Relaxed structures from a DFT study of Al(C2H5)(acac) adsorbed on Al-terminated RuAl(100)

They can include metastable forms and reference structures, such as a clean host or a free molecule. Learned potentials proposed many of the starting structures, and made any amorphous part.

A slab (Al73C7H12O2Ru54), relaxed in rev-vdW-DF2 with the first 72 atoms held:
148
Lattice="12.6974 0 0 0 12.6974 0 0 0 27.5" pbc="T T F"
Al 0 0 6
Al 4.233 0 6
Al 8.465 0 6
Al 2.116 2.116 6
Al 6.349 2.116 6
Al 10.581 2.116 6
Al 0 4.233 6
Al 4.233 4.233 6
Al 8.465 4.233 6
Al 2.116 6.349 6
Al 6.349 6.349 6
Al 10.581 6.349 6
Al 0 8.465 6
Al 4.233 8.465 6
Al 8.465 8.465 6
Al 2.116 10.581 6
Al 6.349 10.581 6
Al 10.581 10.581 6
Ru 2.116 0 7.496
Ru 6.349 0 7.496
Ru 10.581 0 7.496
Ru 0 2.116 7.496
Ru 4.233 2.116 7.496
Ru 8.465 2.116 7.496
Ru 2.116 4.233 7.496
Ru 6.349 4.233 7.496
Ru 10.581 4.233 7.496
Ru 0 6.349 7.496
Ru 4.233 6.349 7.496
Ru 8.465 6.349 7.496
Ru 2.116 8.465 7.496
Ru 6.349 8.465 7.496
Ru 10.581 8.465 7.496
Ru 0 10.581 7.496
Ru 4.233 10.581 7.496
Ru 8.465 10.581 7.496
Al 0 0 8.993
Al 4.233 0 8.993
Al 8.465 0 8.993
Al 2.116 2.116 8.993
Al 6.349 2.116 8.993
Al 10.581 2.116 8.993
Al 0 4.233 8.993
Al 4.233 4.233 8.993
Al 8.465 4.233 8.993
Al 2.116 6.349 8.993
Al 6.349 6.349 8.993
Al 10.581 6.349 8.993
Al 0 8.465 8.993
Al 4.233 8.465 8.993
Al 8.465 8.465 8.993
Al 2.116 10.581 8.993
Al 6.349 10.581 8.993
Al 10.581 10.581 8.993
Ru 2.116 0 10.489
Ru 6.349 0 10.489
Ru 10.581 0 10.489
Ru 0 2.116 10.489
Ru 4.233 2.116 10.489
Ru 8.465 2.116 10.489
Ru 2.116 4.233 10.489
Ru 6.349 4.233 10.489
Ru 10.581 4.233 10.489
Ru 0 6.349 10.489
Ru 4.233 6.349 10.489
Ru 8.465 6.349 10.489
Ru 2.116 8.465 10.489
Ru 6.349 8.465 10.489
Ru 10.581 8.465 10.489
Ru 0 10.581 10.489
Ru 4.233 10.581 10.489
Ru 8.465 10.581 10.489
Al 2.114 2.107 11.947
Al 4.243 4.233 11.941
Al 8.452 8.464 11.943
Al 10.59 10.604 11.94
Al 8.463 0.01 11.951
Al 6.356 2.115 11.951
Al 10.583 2.145 11.983
Al 8.494 4.232 11.98
Al 12.667 4.21 11.981
Al 10.566 6.316 11.977
Al 2.13 6.361 11.952
Al 6.347 6.352 11.954
Al 0.016 8.475 11.966
Al 4.218 8.463 11.963
Al 2.107 10.572 11.965
Al 6.344 10.583 11.95
Al 0.001 12.684 11.965
Al 4.234 12.694 11.951
Ru 12.694 6.333 13.437
Ru 10.591 8.501 13.445
Ru 6.349 0.002 13.526
Ru 0.002 2.118 13.532
Ru 4.244 2.11 13.521
Ru 8.476 2.128 13.531
Ru 2.14 4.233 13.482
Ru 6.342 4.234 13.515
Ru 4.231 6.345 13.538
Ru 8.465 6.352 13.517
Ru 6.339 8.47 13.523
Ru 4.227 10.579 13.529
Ru 8.459 10.595 13.514
Ru 2.118 12.685 13.517
Ru 10.58 12.691 13.517
Ru 2.079 8.453 13.566
Ru 12.692 10.541 13.586
Ru 10.61 4.266 13.934
Al 2.126 2.108 14.747
Al 8.476 8.476 14.733
Al 8.462 0.009 14.776
Al 10.591 2.03 14.823
Al 6.358 2.114 14.776
Al 4.227 4.228 14.764
Al 8.374 4.246 14.819
Al 2.082 6.339 14.787
Al 6.355 6.359 14.773
Al 10.582 6.558 14.822
Al 4.21 8.459 14.772
Al 2.113 10.568 14.792
Al 6.347 10.582 14.77
Al 10.567 10.566 14.77
Al 0.006 12.688 14.77
Al 4.23 12.695 14.773
Al 0.182 4.231 14.871
Al 12.653 8.358 14.982
Al 10.876 4.661 16.6
O 10.958 6.531 16.641
O 0.038 4.453 16.766
C 12.103 7.451 16.911
H 2.606 4.102 17.352
C 0.886 5.397 17.357
C 0.578 6.723 17.413
H 10.763 9.068 17.45
H 1.313 7.349 17.931
C 11.596 8.498 17.893
C 2.055 4.765 18.042
H 8.87 4.093 18.106
H 12.397 9.211 18.145
H 10.057 2.799 18.152
C 9.958 3.902 18.174
H 2.747 5.522 18.434
H 11.228 8.038 18.829
H 1.706 4.136 18.879
C 10.506 4.455 19.501
H 11.584 4.252 19.607
H 10.378 5.548 19.562
H 10.004 4.017 20.379

A slab (Al73C7H12O2Ru54), relaxed in rev-vdW-DF2 with the first 72 atoms held:
148
Lattice="12.6974 0 0 0 12.6974 0 0 0 27.5" pbc="T T F"
Al 0 0 6
Al 4.233 0 6
Al 8.465 0 6
Al 2.116 2.116 6
Al 6.349 2.116 6
Al 10.581 2.116 6
Al 0 4.233 6
Al 4.233 4.233 6
Al 8.465 4.233 6
Al 2.116 6.349 6
Al 6.349 6.349 6
Al 10.581 6.349 6
Al 0 8.465 6
Al 4.233 8.465 6
Al 8.465 8.465 6
Al 2.116 10.581 6
Al 6.349 10.581 6
Al 10.581 10.581 6
Ru 2.116 0 7.496
Ru 6.349 0 7.496
Ru 10.581 0 7.496
Ru 0 2.116 7.496
Ru 4.233 2.116 7.496
Ru 8.465 2.116 7.496
Ru 2.116 4.233 7.496
Ru 6.349 4.233 7.496
Ru 10.581 4.233 7.496
Ru 0 6.349 7.496
Ru 4.233 6.349 7.496
Ru 8.465 6.349 7.496
Ru 2.116 8.465 7.496
Ru 6.349 8.465 7.496
Ru 10.581 8.465 7.496
Ru 0 10.581 7.496
Ru 4.233 10.581 7.496
Ru 8.465 10.581 7.496
Al 0 0 8.993
Al 4.233 0 8.993
Al 8.465 0 8.993
Al 2.116 2.116 8.993
Al 6.349 2.116 8.993
Al 10.581 2.116 8.993
Al 0 4.233 8.993
Al 4.233 4.233 8.993
Al 8.465 4.233 8.993
Al 2.116 6.349 8.993
Al 6.349 6.349 8.993
Al 10.581 6.349 8.993
Al 0 8.465 8.993
Al 4.233 8.465 8.993
Al 8.465 8.465 8.993
Al 2.116 10.581 8.993
Al 6.349 10.581 8.993
Al 10.581 10.581 8.993
Ru 2.116 0 10.489
Ru 6.349 0 10.489
Ru 10.581 0 10.489
Ru 0 2.116 10.489
Ru 4.233 2.116 10.489
Ru 8.465 2.116 10.489
Ru 2.116 4.233 10.489
Ru 6.349 4.233 10.489
Ru 10.581 4.233 10.489
Ru 0 6.349 10.489
Ru 4.233 6.349 10.489
Ru 8.465 6.349 10.489
Ru 2.116 8.465 10.489
Ru 6.349 8.465 10.489
Ru 10.581 8.465 10.489
Ru 0 10.581 10.489
Ru 4.233 10.581 10.489
Ru 8.465 10.581 10.489
Al 8.475 0 11.941
Al 6.346 2.125 11.948
Al 2.125 6.326 11.94
Al 12.684 8.467 11.943
Al 0.029 0.001 11.981
Al 4.201 0.022 11.982
Al 2.118 2.088 11.983
Al 10.589 2.117 11.951
Al 4.234 4.245 11.965
Al 8.466 4.236 11.951
Al 12.696 4.222 11.95
Al 10.576 6.347 11.95
Al 6.34 6.358 11.964
Al 4.248 8.456 11.965
Al 8.45 8.467 11.963
Al 2.102 10.614 11.978
Al 6.362 10.569 11.951
Al 10.58 10.578 11.954
Ru 2.126 8.427 13.445
Ru 4.229 10.597 13.438
Ru 6.373 -0.001 13.481
Ru 10.575 -0.001 13.514
Ru 0.011 2.104 13.531
Ru 4.235 2.114 13.534
Ru 8.476 2.122 13.522
Ru 2.115 4.239 13.515
Ru 6.35 4.245 13.517
Ru 10.581 4.23 13.525
Ru 12.691 6.336 13.511
Ru 8.46 6.351 13.529
Ru 10.571 8.46 13.523
Ru 0 10.579 13.518
Ru 8.464 10.585 13.537
Ru 4.227 6.389 13.584
Ru 6.312 8.476 13.565
Ru 2.145 12.665 13.944
Al 6.358 2.125 14.747
Al 0.011 8.453 14.733
Al 8.46 0.004 14.764
Al 10.592 2.119 14.777
Al 2.128 2.205 14.824
Al 4.237 4.243 14.77
Al 8.463 4.235 14.773
Al 12.694 4.225 14.773
Al 10.58 6.348 14.77
Al 2.102 6.36 14.77
Al 6.345 6.361 14.792
Al 8.442 8.471 14.771
Al 2.117 10.369 14.82
Al 6.315 10.59 14.785
Al 10.587 10.571 14.774
Al 12.605 12.685 14.823
Al 4.416 0.001 14.874
Al 4.188 8.569 14.981
O 2.491 10.389 16.642
Al 2.417 12.252 16.608
O 4.277 12.467 16.765
C 3.636 9.469 16.912
H 6.849 0.105 17.345
H 1.371 2.442 17.404
H 2.295 7.85 17.442
C 4.807 10.196 17.418
C 5.12 11.521 17.359
C 3.126 8.421 17.891
H 5.54 9.569 17.937
C 6.293 12.149 18.041
H 3.926 7.708 18.146
H 0.453 0.194 18.169
C 1.541 0.388 18.171
C 1.803 1.898 18.268
H 2.882 2.126 18.285
H 6.98 11.39 18.439
H 2.752 8.88 18.824
H 5.949 0.09 18.872
H 1.928 12.573 19.071
H 1.356 2.357 19.166

A slab (Al73C7H12O2Ru54), relaxed in rev-vdW-DF2 with the first 72 atoms held:
148
Lattice="12.6974 0 0 0 12.6974 0 0 0 27.5" pbc="T T F"
Al 0 0 6
Al 4.233 0 6
Al 8.465 0 6
Al 2.116 2.116 6
Al 6.349 2.116 6
Al 10.581 2.116 6
Al 0 4.233 6
Al 4.233 4.233 6
Al 8.465 4.233 6
Al 2.116 6.349 6
Al 6.349 6.349 6
Al 10.581 6.349 6
Al 0 8.465 6
Al 4.233 8.465 6
Al 8.465 8.465 6
Al 2.116 10.581 6
Al 6.349 10.581 6
Al 10.581 10.581 6
Ru 2.116 0 7.496
Ru 6.349 0 7.496
Ru 10.581 0 7.496
Ru 0 2.116 7.496
Ru 4.233 2.116 7.496
Ru 8.465 2.116 7.496
Ru 2.116 4.233 7.496
Ru 6.349 4.233 7.496
Ru 10.581 4.233 7.496
Ru 0 6.349 7.496
Ru 4.233 6.349 7.496
Ru 8.465 6.349 7.496
Ru 2.116 8.465 7.496
Ru 6.349 8.465 7.496
Ru 10.581 8.465 7.496
Ru 0 10.581 7.496
Ru 4.233 10.581 7.496
Ru 8.465 10.581 7.496
Al 0 0 8.993
Al 4.233 0 8.993
Al 8.465 0 8.993
Al 2.116 2.116 8.993
Al 6.349 2.116 8.993
Al 10.581 2.116 8.993
Al 0 4.233 8.993
Al 4.233 4.233 8.993
Al 8.465 4.233 8.993
Al 2.116 6.349 8.993
Al 6.349 6.349 8.993
Al 10.581 6.349 8.993
Al 0 8.465 8.993
Al 4.233 8.465 8.993
Al 8.465 8.465 8.993
Al 2.116 10.581 8.993
Al 6.349 10.581 8.993
Al 10.581 10.581 8.993
Ru 2.116 0 10.489
Ru 6.349 0 10.489
Ru 10.581 0 10.489
Ru 0 2.116 10.489
Ru 4.233 2.116 10.489
Ru 8.465 2.116 10.489
Ru 2.116 4.233 10.489
Ru 6.349 4.233 10.489
Ru 10.581 4.233 10.489
Ru 0 6.349 10.489
Ru 4.233 6.349 10.489
Ru 8.465 6.349 10.489
Ru 2.116 8.465 10.489
Ru 6.349 8.465 10.489
Ru 10.581 8.465 10.489
Ru 0 10.581 10.489
Ru 4.233 10.581 10.489
Ru 8.465 10.581 10.489
Al 8.465 0.004 11.953
Al 2.112 2.108 11.953
Al 6.353 2.117 11.953
Al 10.584 2.131 11.968
Al 4.244 4.239 11.953
Al 8.479 4.236 11.968
Al 12.689 4.207 11.963
Al 6.343 6.349 11.969
Al 10.556 6.34 11.963
Al 2.134 6.36 11.969
Al 0.012 8.482 11.969
Al 4.222 8.459 11.967
Al 8.456 8.461 11.953
Al 2.11 10.571 11.967
Al 6.345 10.582 11.952
Al 10.587 10.593 11.953
Al 0.001 12.692 11.969
Al 4.233 12.694 11.952
Ru 12.689 6.34 13.421
Ru 6.35 0.001 13.538
Ru 10.579 0.006 13.532
Ru 0.003 2.129 13.547
Ru 4.239 2.111 13.515
Ru 8.47 2.122 13.526
Ru 2.111 4.246 13.474
Ru 6.355 4.231 13.534
Ru 8.478 6.352 13.546
Ru 6.342 8.468 13.532
Ru 10.595 8.46 13.472
Ru 4.229 10.578 13.523
Ru 8.46 10.587 13.517
Ru 2.119 12.691 13.532
Ru 10.621 4.272 13.589
Ru 4.202 6.344 13.559
Ru 2.083 8.432 13.56
Ru 12.693 10.551 13.559
Al 8.47 0.006 14.779
Al 2.122 2.143 14.752
Al 6.354 2.121 14.78
Al 10.589 2.139 14.783
Al 4.208 4.228 14.759
Al 8.488 4.242 14.784
Al 6.343 6.35 14.773
Al 4.203 8.458 14.78
Al 8.491 8.469 14.752
Al 2.11 10.552 14.78
Al 6.346 10.578 14.777
Al 10.577 10.556 14.759
Al 0.001 12.691 14.772
Al 4.229 12.695 14.777
Al 0.066 4.264 14.924
Al 10.613 6.415 14.921
Al 2.037 6.327 14.976
Al 12.675 8.384 14.975
O 0.375 4.677 16.694
O 11.022 6.72 16.691
C 1.397 5.885 16.902
C 12.23 7.745 16.9
H 2.96 4.43 17.327
H 10.77 9.304 17.323
H 8.854 4.443 17.394
C 0.534 6.885 17.67
C 2.478 5.309 17.792
Al 11.819 5.471 17.788
C 11.65 8.825 17.789
H 3.257 6.068 17.973
H 12.406 9.606 17.972
H 1.088 7.441 18.436
H 10.831 3.227 18.457
C 9.09 4.537 18.473
C 10.578 4.266 18.744
H 2.077 4.986 18.772
H 8.797 5.559 18.76
H 11.325 8.422 18.769
H 8.423 3.837 19.002
H 10.769 4.316 19.831

A slab (Al73C7H12O2Ru54), relaxed in rev-vdW-DF2 with the first 72 atoms held:
148
Lattice="12.6974 0 0 0 12.6974 0 0 0 27.5" pbc="T T F"
Al 0 0 6
Al 4.233 0 6
Al 8.465 0 6
Al 2.116 2.116 6
Al 6.349 2.116 6
Al 10.581 2.116 6
Al 0 4.233 6
Al 4.233 4.233 6
Al 8.465 4.233 6
Al 2.116 6.349 6
Al 6.349 6.349 6
Al 10.581 6.349 6
Al 0 8.465 6
Al 4.233 8.465 6
Al 8.465 8.465 6
Al 2.116 10.581 6
Al 6.349 10.581 6
Al 10.581 10.581 6
Ru 2.116 0 7.496
Ru 6.349 0 7.496
Ru 10.581 0 7.496
Ru 0 2.116 7.496
Ru 4.233 2.116 7.496
Ru 8.465 2.116 7.496
Ru 2.116 4.233 7.496
Ru 6.349 4.233 7.496
Ru 10.581 4.233 7.496
Ru 0 6.349 7.496
Ru 4.233 6.349 7.496
Ru 8.465 6.349 7.496
Ru 2.116 8.465 7.496
Ru 6.349 8.465 7.496
Ru 10.581 8.465 7.496
Ru 0 10.581 7.496
Ru 4.233 10.581 7.496
Ru 8.465 10.581 7.496
Al 0 0 8.993
Al 4.233 0 8.993
Al 8.465 0 8.993
Al 2.116 2.116 8.993
Al 6.349 2.116 8.993
Al 10.581 2.116 8.993
Al 0 4.233 8.993
Al 4.233 4.233 8.993
Al 8.465 4.233 8.993
Al 2.116 6.349 8.993
Al 6.349 6.349 8.993
Al 10.581 6.349 8.993
Al 0 8.465 8.993
Al 4.233 8.465 8.993
Al 8.465 8.465 8.993
Al 2.116 10.581 8.993
Al 6.349 10.581 8.993
Al 10.581 10.581 8.993
Ru 2.116 0 10.489
Ru 6.349 0 10.489
Ru 10.581 0 10.489
Ru 0 2.116 10.489
Ru 4.233 2.116 10.489
Ru 8.465 2.116 10.489
Ru 2.116 4.233 10.489
Ru 6.349 4.233 10.489
Ru 10.581 4.233 10.489
Ru 0 6.349 10.489
Ru 4.233 6.349 10.489
Ru 8.465 6.349 10.489
Ru 2.116 8.465 10.489
Ru 6.349 8.465 10.489
Ru 10.581 8.465 10.489
Ru 0 10.581 10.489
Ru 4.233 10.581 10.489
Ru 8.465 10.581 10.489
Al 10.582 2.106 11.939
Al 8.456 4.236 11.947
Al 4.254 8.457 11.941
Al 2.115 10.594 11.944
Al 0.004 0.001 11.953
Al 4.234 0.005 11.95
Al 2.115 2.131 11.962
Al 6.345 2.115 11.95
Al 0.013 4.22 11.951
Al 4.223 4.242 11.964
Al 2.126 6.334 11.966
Al 6.336 6.348 11.965
Al 10.559 6.38 11.983
Al 8.494 8.463 11.985
Al 12.664 8.48 11.979
Al 6.359 10.583 11.951
Al 10.58 10.552 11.98
Al 8.464 12.689 11.951
Ru 12.681 6.353 13.439
Ru 2.151 8.454 13.447
Ru 2.122 0.01 13.522
Ru 6.351 0 13.525
Ru 10.582 0.007 13.511
Ru 4.231 2.122 13.529
Ru 8.459 2.106 13.518
Ru 12.694 2.118 13.535
Ru 6.336 4.231 13.517
Ru 10.582 4.206 13.481
Ru 8.467 6.348 13.534
Ru 6.342 8.466 13.516
Ru 0.003 10.581 13.52
Ru 4.246 10.587 13.515
Ru 8.477 10.57 13.533
Ru 2.105 4.269 13.564
Ru 4.193 6.354 13.586
Ru 10.615 8.437 13.951
Al 8.456 4.223 14.746
Al 2.127 10.57 14.734
Al 4.234 0.002 14.77
Al 2.11 2.139 14.771
Al 6.347 2.118 14.773
Al 10.576 2.118 14.763
Al 4.22 4.235 14.792
Al 12.689 4.266 14.786
Al 6.34 6.343 14.77
Al 0.21 8.465 14.828
Al 4.218 8.478 14.77
Al 8.375 8.456 14.829
Al 6.359 10.585 14.777
Al 10.596 10.676 14.82
Al 0.009 12.693 14.771
Al 8.463 12.691 14.773
Al 10.581 6.16 14.871
Al 2.012 6.391 14.981
O 0.187 8.078 16.646
Al 11.014 8.145 16.615
O 10.807 6.289 16.768
C 1.108 6.934 16.913
H 10.467 3.719 17.347
C 11.756 5.444 17.355
C 0.383 5.759 17.413
H 10.207 11.134 17.394
H 2.725 8.275 17.452
H 1.012 5.024 17.927
C 2.154 7.442 17.896
C 11.13 4.27 18.037
H 2.867 6.642 18.15
H 9.178 8.954 18.224
C 10.276 9.082 18.189
H 11.717 10.74 18.24
C 10.627 10.575 18.255
H 11.89 3.578 18.425
H 1.692 7.811 18.83
H 10.501 4.613 18.876
H 10.664 8.566 19.086
H 10.229 11.072 19.157
